Relaxed structures from a DFT study of these cases:
- tetrakis(dimethylamido)hafnium adsorbed on a full inhibitor layer of methanesulfonic acid (bound by MeSO3H + OH* → CH3SO3* + H2O; 4.2 per nm²) on amorphous HfO2 with 6.7 OH per nm²
- the reaction O-H* + Hf(NMe2)4 → O-Hf(NMe2)3* + HNMe2 (Hf(NMe2)4 = tetrakis(dimethylamido)hafnium) at a full inhibitor layer of methanesulfonic acid (bound by MeSO3H + OH* → CH3SO3* + H2O; 4.2 per nm²) on amorphous HfO2 with 6.7 OH per nm²
- the reaction Hf(NMe2)4 → HfC8H24N4(H)* (in which the surface's O-H bond parts, with what it took from the surface in brackets; Hf(NMe2)4 = tetrakis(dimethylamido)hafnium) at a full inhibitor layer of methanesulfonic acid (bound by MeSO3H + OH* → CH3SO3* + H2O; 4.2 per nm²) on amorphous HfO2 with 6.7 OH per nm²
- the reaction [CH3O3S]* + Hf(NMe2)4 → NMe2* + [CH3O3S]Hf(NMe2)3* (Hf(NMe2)4 = tetrakis(dimethylamido)hafnium) at a full inhibitor layer of methanesulfonic acid (bound by MeSO3H + OH* → CH3SO3* + H2O; 4.2 per nm²) on amorphous HfO2 with 6.7 OH per nm²
- tetrakis(dimethylamido)hafnium adsorbed on a full inhibitor layer of methanesulfonic acid (bound by MeSO3H + OH* → CH3SO3* + H2O; 4.2 per nm²), less one molecule per cell, on amorphous HfO2 with 6.7 OH per nm²
- the reaction O-H* + Hf(NMe2)4 → O-Hf(NMe2)3* + HNMe2 (Hf(NMe2)4 = tetrakis(dimethylamido)hafnium) at a full inhibitor layer of methanesulfonic acid (bound by MeSO3H + OH* → CH3SO3* + H2O; 4.2 per nm²), less one molecule per cell, on amorphous HfO2 with 6.7 OH per nm²
- the reaction [CH3O3S]* + Hf(NMe2)4 → NMe2* + [CH3O3S]Hf(NMe2)3* (Hf(NMe2)4 = tetrakis(dimethylamido)hafnium) at a full inhibitor layer of methanesulfonic acid (bound by MeSO3H + OH* → CH3SO3* + H2O; 4.2 per nm²), less one molecule per cell, on amorphous HfO2 with 6.7 OH per nm²
- the reaction Hf(NMe2)4 → HfC8H24N4(H)* (in which the surface's O-H bond parts, with what it took from the surface in brackets; Hf(NMe2)4 = tetrakis(dimethylamido)hafnium) at a full inhibitor layer of methanesulfonic acid (bound by MeSO3H + OH* → CH3SO3* + H2O; 4.2 per nm²), less one molecule per cell, on amorphous HfO2 with 6.7 OH per nm²

They can include metastable forms and reference structures, such as a clean host or a free molecule. Learned potentials proposed many of the starting structures, and made any amorphous part.

A slab (C11H41Hf29N3O73S5), relaxed in r2SCAN+rVV10 with the first 49 atoms held:
162
Lattice="11.0452 0 0 -0.3012 10.8186 0 0 0 35" pbc="T T F"
H 3.936 6.808 6
O 4.147 7.473 6.655
H 0.503 1.544 7.021
H 2.618 3.776 7.005
O 1.034 0.885 7.479
O 1.971 3.436 7.627
H 6.892 8.544 7.691
O 1.544 9.102 7.869
O 9.528 8.735 8.066
Hf 3.057 7.979 8.209
H 4.377 10.627 8.22
O 2.018 6.307 8.3
O 4.565 9.685 8.311
O 6.901 8.257 8.61
Hf -0.088 9.996 8.559
O 10.165 4.413 8.75
Hf 2.333 1.742 8.914
O 4.261 1.958 8.916
Hf 1.026 4.792 8.981
H 6.879 6.044 8.958
O 9.872 0.572 9.287
O 6.962 5.309 9.578
O 7.571 2.533 9.751
Hf 8.725 8.243 9.782
O 1.72 0.124 9.932
Hf 5.617 9.168 10.042
O 1.548 3.061 10.13
Hf 8.717 4.309 10.109
O 3.958 7.954 10.117
Hf 5.618 2.347 10.356
O 9.403 6.454 10.389
O 10.53 9.066 10.431
O 5.564 0.263 10.567
Hf 8.797 1.012 10.78
O 7.66 9.826 10.836
O 0.983 5.385 10.872
O 5.046 4.194 10.951
O 6.887 7.56 10.973
O 9.74 2.813 11.216
Hf 6.206 5.764 11.69
O 1.466 8.172 11.661
Hf 0.733 10.249 11.7
Hf -0.152 6.857 11.828
Hf 0.517 3.438 11.92
O 7.726 4.499 11.956
O 4.279 2.079 12.061
O 6.846 1.814 12.203
Hf 3.387 7.977 12.179
O 5.192 9.052 12.168
O 9.975 0.175 12.228
O 1.003 1.484 12.314
O 4.163 6.125 12.365
O 2.796 10.182 12.541
Hf 5.234 0.314 12.637
O 10.315 5.04 12.645
Hf 4.042 3.937 12.801
O 9.359 8.123 12.771
Hf 7.351 8.71 12.79
O 2.099 3.99 13.257
O 6.75 6.892 13.474
Hf 7.451 3.243 13.56
O 5.775 4.367 13.601
O 6.704 10.473 13.617
O 0.413 9.889 13.663
Hf 10.766 1.056 13.935
O 0.386 6.913 13.91
O 8.85 1.802 14.14
O -0.02 3.11 14.152
O 2.924 8.109 14.241
O 4.41 0.197 14.534
Hf 2.236 10.076 14.608
O 8.267 4.842 14.651
Hf 10.334 5.099 14.653
Hf 10.116 8.598 14.682
O 1.649 1.12 14.946
O 3.842 2.984 14.914
O 7.928 8.656 14.951
O 6.553 2.051 15.061
Hf 1.831 3.143 15.207
Hf 7.947 0.364 15.251
Hf 7.566 6.623 15.325
O 9.581 10.527 15.287
O 9.609 6.821 15.577
Hf 1.758 6.997 15.59
O 1.087 5.009 15.65
H 5.076 6.072 15.823
O 0.936 8.848 15.832
Hf 4.894 1.555 15.894
O 5.821 6.341 16.394
O 3.34 6.473 16.517
O 6.397 0.089 16.643
O 9.628 4.019 16.631
O 0.131 2.172 16.779
O 3.398 0.125 16.871
O 8.777 1.721 16.944
S 9.865 2.69 17.194
H 5.959 10.116 17.182
H 8.723 9.557 17.323
O 2.626 3.027 17.36
O 8.045 6.841 17.604
O 0.774 6.977 17.652
O 4.925 2.465 17.825
O 3.721 8.859 17.794
H 1.009 9.417 17.937
Hf 4.523 6.893 18.079
S 3.786 3.346 18.204
O 4.23 4.714 18.157
O 6.276 8.367 18.227
S 3.2 10.188 18.163
C 8.706 9.252 18.367
S 7.638 7.868 18.56
H 1.425 0.215 18.708
H 9.703 8.924 18.657
C 1.533 10.023 18.679
C 9.853 2.895 18.939
O 1.212 4.927 18.937
S 1.275 6.364 18.896
H 8.347 10.059 19.005
O 4.257 0.031 19.179
H 8.897 3.345 19.205
H 10.679 3.553 19.197
O 2.619 6.899 19.236
H 9.954 1.914 19.401
H 1.552 9.57 19.668
O 5.245 6.416 19.815
C 3.39 2.98 19.867
O 7.811 7.442 19.941
H 3.282 1.903 19.968
H 10.255 6.583 19.96
H 2.481 3.53 20.097
C 0.213 6.952 20.173
H 0.222 8.038 20.208
H 4.222 3.347 20.468
H 0.577 6.54 21.113
H 8.085 2.933 21.334
H 3.164 5.823 21.312
Hf 6.287 6.417 21.48
H 6.386 3.359 21.599
H 9.821 4.725 21.682
N 7.717 4.966 21.828
C 7.406 3.559 21.936
H 8.533 8.6 21.941
H 7.482 10.025 22.015
C 9.055 5.236 22.293
H 9.271 6.309 22.264
C 3.364 5.564 22.352
N 6.549 8.185 22.516
C 7.705 9.052 22.49
H 2.945 4.563 22.552
N 4.781 5.611 22.613
H 5.191 9.768 22.89
H 7.486 3.199 22.975
H 2.802 6.264 22.997
H 9.206 4.902 23.333
H 4.614 8.15 23.333
C 5.495 8.793 23.304
H 8.062 9.273 23.508
C 5.077 5.22 23.977
H 4.739 4.194 24.187
H 6.153 5.262 24.167
H 5.817 8.973 24.342
H 4.583 5.879 24.709

A slab (C13H48Hf29N4O73S5), relaxed in r2SCAN+rVV10 with the first 49 atoms held:
172
Lattice="11.0452 0 0 -0.3012 10.8186 0 0 0 35" pbc="T T F"
H 3.936 6.808 6
O 4.147 7.473 6.655
H 0.503 1.544 7.021
H 2.618 3.776 7.005
O 1.034 0.885 7.479
O 1.971 3.436 7.627
H 6.892 8.544 7.691
O 1.544 9.102 7.869
O 9.528 8.735 8.066
Hf 3.057 7.979 8.209
H 4.377 10.627 8.22
O 2.018 6.307 8.3
O 4.565 9.685 8.311
O 6.901 8.257 8.61
Hf -0.088 9.996 8.559
O 10.165 4.413 8.75
Hf 2.333 1.742 8.914
O 4.261 1.958 8.916
Hf 1.026 4.792 8.981
H 6.879 6.044 8.958
O 9.872 0.572 9.287
O 6.962 5.309 9.578
O 7.571 2.533 9.751
Hf 8.725 8.243 9.782
O 1.72 0.124 9.932
Hf 5.617 9.168 10.042
O 1.548 3.061 10.13
Hf 8.717 4.309 10.109
O 3.958 7.954 10.117
Hf 5.618 2.347 10.356
O 9.403 6.454 10.389
O 10.53 9.066 10.431
O 5.564 0.263 10.567
Hf 8.797 1.012 10.78
O 7.66 9.826 10.836
O 0.983 5.385 10.872
O 5.046 4.194 10.951
O 6.887 7.56 10.973
O 9.74 2.813 11.216
Hf 6.206 5.764 11.69
O 1.466 8.172 11.661
Hf 0.733 10.249 11.7
Hf -0.152 6.857 11.828
Hf 0.517 3.438 11.92
O 7.726 4.499 11.956
O 4.279 2.079 12.061
O 6.846 1.814 12.203
Hf 3.387 7.977 12.179
O 5.192 9.052 12.168
O 10.01 0.182 12.252
O 1.046 1.48 12.348
O 4.173 6.125 12.347
O 10.283 5.035 12.596
O 2.827 10.159 12.601
Hf 5.176 0.311 12.674
Hf 4.024 3.937 12.799
O 9.379 8.099 12.805
Hf 7.364 8.744 12.76
O 2.081 4.143 13.249
O 6.702 6.95 13.435
Hf 7.477 3.204 13.547
O 5.765 4.36 13.616
O 6.687 10.501 13.588
O 0.468 9.862 13.721
O 0.387 6.828 13.908
Hf 10.842 1.058 14.017
O 0.025 3.143 14.084
O 8.899 1.793 14.193
O 2.969 7.987 14.206
O 8.178 4.938 14.529
O 4.419 0.235 14.611
Hf 10.204 5.093 14.611
O 3.813 2.858 14.746
Hf 10.137 8.586 14.737
Hf 2.31 10.067 14.673
O 7.89 8.733 14.906
O 1.725 1.11 15.014
O 6.632 2.067 15.064
H 5.594 5.204 15.059
Hf 7.937 0.31 15.223
Hf 1.855 3.305 15.175
Hf 7.497 6.703 15.267
O 9.6 10.502 15.33
Hf 1.844 6.783 15.363
O 9.51 6.822 15.611
O 3.157 5.136 15.721
O 0.766 5.016 15.823
O 5.773 5.723 15.907
O 0.9 8.519 15.871
Hf 4.943 1.749 15.958
O 10.98 2.115 16.442
O 9.333 3.901 16.39
O 3.445 9.435 16.528
O 6.372 0.096 16.65
H 5.605 10.07 16.721
S 9.788 2.689 17.054
O 8.71 1.674 17.171
O 5.077 3.276 17.305
Hf 4.348 5.036 17.269
O 3.097 7.178 17.265
O 7.317 7.382 17.407
O 3.502 0.95 17.463
O 2.304 3.049 17.463
S 3.329 8.597 17.724
H 1.086 9.138 17.929
S 2.569 1.806 18.237
H -0.048 3.966 18.54
O 5.748 5.991 18.646
S 7.13 6.525 18.596
O 4.488 8.707 18.578
C 1.902 9.024 18.642
O 1.385 1.118 18.678
C 10.212 3.219 18.673
H 8.684 10.051 18.695
O 8.137 5.516 18.773
H 6.366 10.408 18.833
H 8.159 1.447 18.941
H 9.338 3.698 19.104
H 10.591 2.382 19.248
O 3.317 5.028 19.171
H 2.103 9.957 19.156
H 1.706 8.197 19.324
H 10.145 0.358 19.408
H 4.415 2.643 19.404
C 8.895 10.668 19.573
C 6.771 0.199 19.729
H 6.006 0.973 19.702
C 3.483 2.167 19.697
N 8.11 0.842 19.774
H 6.41 8.346 19.862
O 1.372 6.235 20
C 7.199 7.61 19.977
H 8.187 8.061 19.992
H 3.66 1.188 20.144
H 2.904 2.802 20.361
S 2.585 5.545 20.372
H 3.949 7.485 20.362
H 7.446 3.901 20.457
H 5.693 3.995 20.476
H 8.973 10.032 20.457
H 6.33 10.394 20.614
H 7.047 7.005 20.869
H 0.67 2.514 21.12
C 6.573 3.967 21.126
C 3.694 6.723 21.096
H 10.607 4.715 21.179
O 2.418 4.497 21.362
H 4.588 6.186 21.409
H 6.651 4.937 21.638
H 10.873 1.094 21.749
Hf 8.186 1.79 21.814
C 0.019 2.163 21.926
N 9.818 2.916 21.968
C 10.045 4.349 22.046
H 3.186 7.153 21.959
N 6.528 2.866 22.076
H 9.093 4.88 22.095
H 4.433 2.917 22.338
H 6.178 0.019 22.759
H 0.578 2.252 22.866
C 5.359 2.914 22.927
H 10.631 4.6 22.938
H 6.739 9.307 22.972
N 8.257 0.225 23.085
C 6.694 10.355 23.305
H 5.353 3.83 23.533
H 5.345 2.062 23.609
H 9.202 9.405 23.562
H 10.254 0.183 23.734
C 9.023 10.447 23.861
H 6.418 10.355 24.368
H 8.779 10.442 24.932

A slab (C13H48Hf29N4O73S5), relaxed in r2SCAN+rVV10 with the first 49 atoms held:
172
Lattice="11.0452 0 0 -0.3012 10.8186 0 0 0 35" pbc="T T F"
H 3.936 6.808 6
O 4.147 7.473 6.655
H 0.503 1.544 7.021
H 2.618 3.776 7.005
O 1.034 0.885 7.479
O 1.971 3.436 7.627
H 6.892 8.544 7.691
O 1.544 9.102 7.869
O 9.528 8.735 8.066
Hf 3.057 7.979 8.209
H 4.377 10.627 8.22
O 2.018 6.307 8.3
O 4.565 9.685 8.311
O 6.901 8.257 8.61
Hf -0.088 9.996 8.559
O 10.165 4.413 8.75
Hf 2.333 1.742 8.914
O 4.261 1.958 8.916
Hf 1.026 4.792 8.981
H 6.879 6.044 8.958
O 9.872 0.572 9.287
O 6.962 5.309 9.578
O 7.571 2.533 9.751
Hf 8.725 8.243 9.782
O 1.72 0.124 9.932
Hf 5.617 9.168 10.042
O 1.548 3.061 10.13
Hf 8.717 4.309 10.109
O 3.958 7.954 10.117
Hf 5.618 2.347 10.356
O 9.403 6.454 10.389
O 10.53 9.066 10.431
O 5.564 0.263 10.567
Hf 8.797 1.012 10.78
O 7.66 9.826 10.836
O 0.983 5.385 10.872
O 5.046 4.194 10.951
O 6.887 7.56 10.973
O 9.74 2.813 11.216
Hf 6.206 5.764 11.69
O 1.466 8.172 11.661
Hf 0.733 10.249 11.7
Hf -0.152 6.857 11.828
Hf 0.517 3.438 11.92
O 7.726 4.499 11.956
O 4.279 2.079 12.061
O 6.846 1.814 12.203
Hf 3.387 7.977 12.179
O 5.192 9.052 12.168
O 9.966 0.165 12.236
O 1.003 1.474 12.327
O 4.145 6.119 12.352
O 10.33 5.052 12.644
O 2.814 10.149 12.582
Hf 5.21 0.313 12.661
O 9.398 8.089 12.744
Hf 4.025 3.948 12.787
Hf 7.37 8.729 12.786
O 2.07 4.004 13.229
O 6.73 6.903 13.435
Hf 7.449 3.237 13.544
O 5.765 4.399 13.603
O 0.419 9.89 13.677
O 6.658 10.475 13.662
Hf 10.746 1.028 13.951
O 0.434 6.885 13.984
O 8.823 1.794 14.148
O -0.043 3.099 14.14
O 2.985 8.045 14.306
O 4.371 0.324 14.559
O 8.309 4.828 14.596
Hf 10.358 5.132 14.648
Hf 2.243 10.053 14.647
Hf 10.14 8.572 14.696
O 3.792 3.075 14.845
O 7.998 8.63 14.827
O 1.633 1.105 14.976
O 6.483 2.137 15.029
Hf 1.793 3.142 15.143
Hf 7.579 6.61 15.243
Hf 7.898 0.418 15.272
O 9.538 10.528 15.299
H 5.639 5.068 15.401
O 9.58 6.791 15.614
O 1.078 4.978 15.666
Hf 1.9 6.949 15.696
O 0.904 8.759 15.807
Hf 4.81 1.702 15.941
O 6 5.574 16.169
O 5.91 8.621 16.509
O 6.3 0.359 16.749
O 3.311 5.692 16.668
O 0.066 2.22 16.78
O 9.514 4.04 16.756
H 5.661 10.268 16.812
O 3.078 10.472 16.772
O 8.702 1.728 16.904
H 6.39 3.419 17.087
S 9.794 2.684 17.225
O 3.067 8.114 17.221
O 3.024 2.314 17.315
O 5.464 3.311 17.353
O 7.691 7.25 17.403
O 0.799 6.875 17.648
S 6.465 8.014 17.702
Hf 4.692 5.247 17.837
S 2.985 9.425 17.848
H 0.656 9.429 17.872
O 5.473 7.14 18.348
H 7.699 9.856 18.393
O 0.761 4.631 18.63
C 1.419 9.656 18.613
S 2.962 2.489 18.795
S 0.893 6.041 18.852
C 6.971 9.213 18.885
O 3.995 9.598 18.863
H 1.362 10.693 18.942
H 5.152 1.6 19.009
C 9.718 2.662 18.98
O 3.336 3.918 19.088
H 9.678 6.397 19.204
H 6.101 9.776 19.207
H 9.936 1.645 19.301
H 8.702 2.942 19.256
H 6.917 4.714 19.274
O 1.723 2.098 19.389
H 10.452 3.355 19.364
H 1.387 8.973 19.459
C 4.23 1.568 19.585
O 2.138 6.373 19.622
H 3.894 0.547 19.712
H 7.43 8.671 19.709
C 10.561 6.575 19.819
H 5.838 3.422 19.852
H 10.662 7.635 20.042
C 6.201 4.42 20.078
N 5.122 5.4 20.218
H 6.753 6.754 20.369
H 4.342 2.069 20.552
H 10.557 5.982 20.73
H 5.172 7.47 20.709
C 5.77 6.57 20.825
H 6.821 4.354 20.98
H 0.589 2.827 21.107
H 2.963 8.152 21.063
Hf 3.014 5.04 21.263
H 10.239 3.81 21.579
C 0.22 3.515 21.863
H 5.945 6.407 21.897
N 1.079 4.67 22.008
C 3.147 8.027 22.13
H 2.218 2.126 22.322
N 3.844 3.47 22.34
H 4.048 8.608 22.384
N 3.303 6.632 22.477
H 5.821 2.71 22.593
H 3.769 1.395 22.744
H 5.659 4.475 22.711
H 2.31 8.484 22.683
H 0.12 2.964 22.814
C 3.151 2.303 22.852
C 5.164 3.529 22.932
H 10.471 5.699 22.851
C 0.495 5.505 23.047
H 1.003 6.463 23.126
H 2.921 2.4 23.924
C 3.657 6.489 23.875
H 5.102 3.446 24.029
H 0.533 5.012 24.033
H 4.635 6.946 24.095
H 3.695 5.438 24.163
H 2.918 6.986 24.521

A slab (C13H48Hf29N4O73S5), relaxed in r2SCAN+rVV10 with the first 49 atoms held:
172
Lattice="11.0452 0 0 -0.3012 10.8186 0 0 0 35" pbc="T T F"
H 3.936 6.808 6
O 4.147 7.473 6.655
H 0.503 1.544 7.021
H 2.618 3.776 7.005
O 1.034 0.885 7.479
O 1.971 3.436 7.627
H 6.892 8.544 7.691
O 1.544 9.102 7.869
O 9.528 8.735 8.066
Hf 3.057 7.979 8.209
H 4.377 10.627 8.22
O 2.018 6.307 8.3
O 4.565 9.685 8.311
O 6.901 8.257 8.61
Hf -0.088 9.996 8.559
O 10.165 4.413 8.75
Hf 2.333 1.742 8.914
O 4.261 1.958 8.916
Hf 1.026 4.792 8.981
H 6.879 6.044 8.958
O 9.872 0.572 9.287
O 6.962 5.309 9.578
O 7.571 2.533 9.751
Hf 8.725 8.243 9.782
O 1.72 0.124 9.932
Hf 5.617 9.168 10.042
O 1.548 3.061 10.13
Hf 8.717 4.309 10.109
O 3.958 7.954 10.117
Hf 5.618 2.347 10.356
O 9.403 6.454 10.389
O 10.53 9.066 10.431
O 5.564 0.263 10.567
Hf 8.797 1.012 10.78
O 7.66 9.826 10.836
O 0.983 5.385 10.872
O 5.046 4.194 10.951
O 6.887 7.56 10.973
O 9.74 2.813 11.216
Hf 6.206 5.764 11.69
O 1.466 8.172 11.661
Hf 0.733 10.249 11.7
Hf -0.152 6.857 11.828
Hf 0.517 3.438 11.92
O 7.726 4.499 11.956
O 4.279 2.079 12.061
O 6.846 1.814 12.203
Hf 3.387 7.977 12.179
O 5.192 9.052 12.168
O 9.968 0.164 12.234
O 1.003 1.475 12.327
O 4.147 6.119 12.355
O 10.332 5.052 12.646
O 2.812 10.15 12.579
Hf 5.216 0.314 12.66
O 9.399 8.089 12.744
Hf 4.023 3.947 12.788
Hf 7.372 8.726 12.787
O 2.069 4.005 13.232
O 6.731 6.901 13.436
Hf 7.447 3.238 13.546
O 5.762 4.397 13.606
O 0.419 9.89 13.675
O 6.664 10.472 13.664
Hf 10.745 1.029 13.949
O 0.435 6.886 13.986
O 8.822 1.796 14.144
O -0.044 3.099 14.144
O 2.985 8.046 14.302
O 4.375 0.325 14.549
O 8.31 4.83 14.597
Hf 2.244 10.056 14.641
Hf 10.36 5.134 14.653
Hf 10.143 8.572 14.697
O 3.788 3.071 14.848
O 8.004 8.625 14.826
O 1.631 1.104 14.976
O 6.481 2.133 15.028
Hf 1.789 3.142 15.15
Hf 7.582 6.611 15.246
Hf 7.898 0.423 15.273
O 9.538 10.529 15.297
H 5.642 5.065 15.385
O 9.584 6.792 15.619
O 1.077 4.981 15.673
Hf 1.903 6.953 15.696
O 0.906 8.761 15.809
Hf 4.803 1.696 15.942
O 5.998 5.571 16.157
O 5.93 8.626 16.512
O 3.315 5.698 16.661
O 6.307 0.366 16.756
O 0.085 2.242 16.789
O 9.525 4.052 16.758
H 5.674 10.275 16.833
O 3.094 10.495 16.753
O 8.722 1.737 16.898
H 6.392 3.405 17.084
S 9.808 2.698 17.228
O 3.091 8.139 17.196
O 3.026 2.322 17.325
O 5.464 3.308 17.344
O 7.68 7.223 17.413
O 0.839 6.888 17.668
S 6.466 8.009 17.707
Hf 4.702 5.246 17.822
S 3.018 9.446 17.829
H 0.688 9.402 17.893
O 5.454 7.151 18.345
H 7.74 9.821 18.395
C 1.459 9.677 18.611
O 0.762 4.682 18.725
S 2.957 2.501 18.804
O 4.039 9.624 18.829
S 0.961 6.091 18.894
C 6.993 9.201 18.89
H 1.382 10.726 18.896
H 5.123 1.537 19.023
C 9.723 2.673 18.983
O 3.354 3.924 19.096
H 6.999 4.6 19.239
H 6.138 9.791 19.204
H 9.993 1.669 19.306
H 8.691 2.9 19.251
O 1.709 2.124 19.387
H 10.417 3.406 19.371
H 9.777 6.511 19.361
H 1.459 9.032 19.488
C 4.205 1.558 19.608
O 2.256 6.397 19.595
H 7.436 8.654 19.72
H 3.832 0.554 19.766
H 5.871 3.346 19.798
C 10.699 6.709 19.91
C 6.275 4.323 20.04
H 10.827 7.779 20.063
N 5.236 5.345 20.196
H 6.911 6.651 20.273
H 4.344 2.078 20.561
H 5.371 7.404 20.72
C 5.949 6.487 20.783
H 6.891 4.219 20.942
H 10.742 6.171 20.853
H 0.624 3.024 21.034
H 3.126 8.168 21
Hf 3.13 5.084 21.264
H 10.32 4.058 21.538
C 0.278 3.688 21.821
H 6.183 6.3 21.841
N 1.2 4.778 22.044
C 3.339 8.072 22.065
H 4.254 8.65 22.275
H 2.205 2.266 22.405
N 3.909 3.505 22.363
N 3.49 6.685 22.448
H 5.849 2.644 22.581
H 2.523 8.556 22.629
H 0.127 3.091 22.738
H 5.782 4.416 22.685
H 3.722 1.437 22.772
C 3.166 2.381 22.901
C 5.243 3.499 22.926
H 10.672 5.845 22.988
C 0.683 5.564 23.153
H 1.256 6.477 23.298
C 3.907 6.574 23.83
H 2.982 2.492 23.981
H 5.199 3.427 24.025
H 4.905 7.015 23.989
H 0.697 4.992 24.096
H 3.937 5.53 24.145
H 3.212 7.106 24.498

A slab (C12H46Hf29N4O71S4), relaxed in r2SCAN+rVV10 with the first 49 atoms held:
166
Lattice="11.0452 0 0 -0.3012 10.8186 0 0 0 32.5" pbc="T T F"
H 3.936 6.808 6
O 4.147 7.473 6.655
H 0.503 1.544 7.021
H 2.618 3.776 7.005
O 1.034 0.885 7.479
O 1.971 3.436 7.627
H 6.892 8.544 7.691
O 1.544 9.102 7.869
O 9.528 8.735 8.066
Hf 3.057 7.979 8.209
H 4.377 10.627 8.22
O 2.018 6.307 8.3
O 4.565 9.685 8.312
O 6.901 8.257 8.61
Hf -0.088 9.996 8.559
O 10.165 4.413 8.75
Hf 2.333 1.742 8.914
O 4.261 1.958 8.916
Hf 1.026 4.792 8.981
H 6.879 6.044 8.958
O 9.872 0.572 9.287
O 6.962 5.309 9.578
O 7.571 2.533 9.751
Hf 8.725 8.243 9.782
O 1.72 0.124 9.932
Hf 5.617 9.168 10.042
O 1.548 3.061 10.13
Hf 8.717 4.309 10.109
O 3.958 7.954 10.117
Hf 5.618 2.347 10.356
O 9.403 6.454 10.389
O 10.53 9.066 10.431
O 5.564 0.263 10.567
Hf 8.797 1.012 10.78
O 7.66 9.826 10.836
O 0.983 5.385 10.872
O 5.046 4.194 10.951
O 6.887 7.56 10.973
O 9.74 2.813 11.216
Hf 6.206 5.764 11.69
O 1.466 8.172 11.661
Hf 0.733 10.249 11.7
Hf -0.152 6.857 11.828
Hf 0.517 3.438 11.92
O 7.726 4.499 11.956
O 4.279 2.079 12.061
O 6.846 1.814 12.203
Hf 3.387 7.977 12.179
O 5.192 9.052 12.168
O 9.996 0.173 12.219
O 1.025 1.487 12.337
O 4.153 6.118 12.36
O 2.799 10.19 12.55
O 10.337 5.045 12.631
Hf 5.191 0.311 12.676
Hf 4.029 3.942 12.79
O 9.371 8.102 12.796
Hf 7.354 8.725 12.784
O 2.094 4.022 13.256
Hf 7.497 3.185 13.545
O 6.699 6.918 13.461
O 5.789 4.335 13.573
O 6.68 10.478 13.606
O 0.424 9.885 13.678
Hf 10.781 1.048 13.948
O 0.38 6.913 13.948
O 8.863 1.749 14.14
O -0.039 3.112 14.165
O 2.963 8.133 14.234
O 8.273 4.884 14.511
O 4.371 0.238 14.586
Hf 10.296 5.108 14.642
Hf 2.244 10.089 14.62
Hf 10.115 8.581 14.726
O 7.917 8.699 14.905
O 1.624 1.139 15.03
O 6.582 2.024 15.04
O 3.884 3.08 14.957
H 5.817 4.866 15.015
Hf 1.836 3.182 15.209
Hf 7.951 0.296 15.25
Hf 7.509 6.599 15.283
O 9.615 10.515 15.316
Hf 1.842 6.924 15.509
O 0.98 5.035 15.688
O 9.526 6.814 15.654
O 0.986 8.773 15.842
O 6.029 5.267 15.925
Hf 4.953 1.652 16.02
O 3.496 5.988 15.973
O 9.484 3.971 16.497
O 6.389 0.037 16.662
H 5.739 9.972 16.816
O 3.47 0.157 17.038
O 8.759 1.659 16.957
O 0.088 2.281 16.998
S 9.751 2.725 17.212
O 2.625 3.486 17.15
Hf 4.421 4.756 17.168
O 7.069 7.347 17.301
O 5.176 2.914 17.525
O 1.523 6.949 17.739
H 1.915 3.688 17.778
H 0.896 9.48 17.774
H 0.857 0.409 17.952
C 1.048 10.362 18.401
S 2.766 10.667 18.44
O 5.831 5.661 18.56
S 6.898 6.688 18.623
O 3.297 5.657 18.829
H 7.115 1.475 18.929
C 9.498 3.127 18.899
H 8.538 3.635 18.929
S 1.86 6.06 18.862
O 0.994 4.916 19.03
O 3.455 9.515 18.976
H 10.282 3.81 19.209
O 8.111 6.19 19.202
H 5.31 8.323 19.241
O 3.291 1.062 19.273
H 5.189 2.545 19.264
H 5.936 0.263 19.432
H 0.736 10.206 19.433
H 9.484 2.213 19.485
C 6.253 7.964 19.65
H 6.992 8.764 19.683
C 6.496 1.139 19.763
H 0.94 1.905 19.816
H 7.036 3.728 20.103
H 2.352 7.945 20.148
N 5.555 2.207 20.178
C 1.709 7.079 20.287
H 0.662 7.371 20.357
H 7.132 0.859 20.604
H 6.108 7.539 20.642
H 10.837 0.934 20.759
C 0.628 1.65 20.83
C 6.284 3.335 20.785
H 5.587 4.136 21.022
H 2.003 6.492 21.155
H 0.218 2.566 21.288
Hf 3.761 1.35 21.393
H 2.519 3.896 21.382
N 1.725 1.122 21.598
H 6.77 3.011 21.707
H 4.119 8.486 22.017
H 3.749 4.967 22.068
H 2.576 9.339 22.17
C 3.111 4.093 22.286
N 4.261 10.572 22.326
H 6.249 9.839 22.386
C 3.601 9.302 22.543
H 6.375 0.747 22.729
N 3.887 2.934 22.67
C 5.603 10.588 22.869
C 1.326 0.909 22.977
H 0.536 0.146 23.051
H 2.405 4.393 23.077
H 0.942 1.831 23.443
H 2.168 0.563 23.585
H 3.57 9.042 23.611
H 5.393 3.991 23.719
C 4.666 3.173 23.857
H 5.602 10.378 23.949
H 5.221 2.278 24.145
H 4.028 3.455 24.709
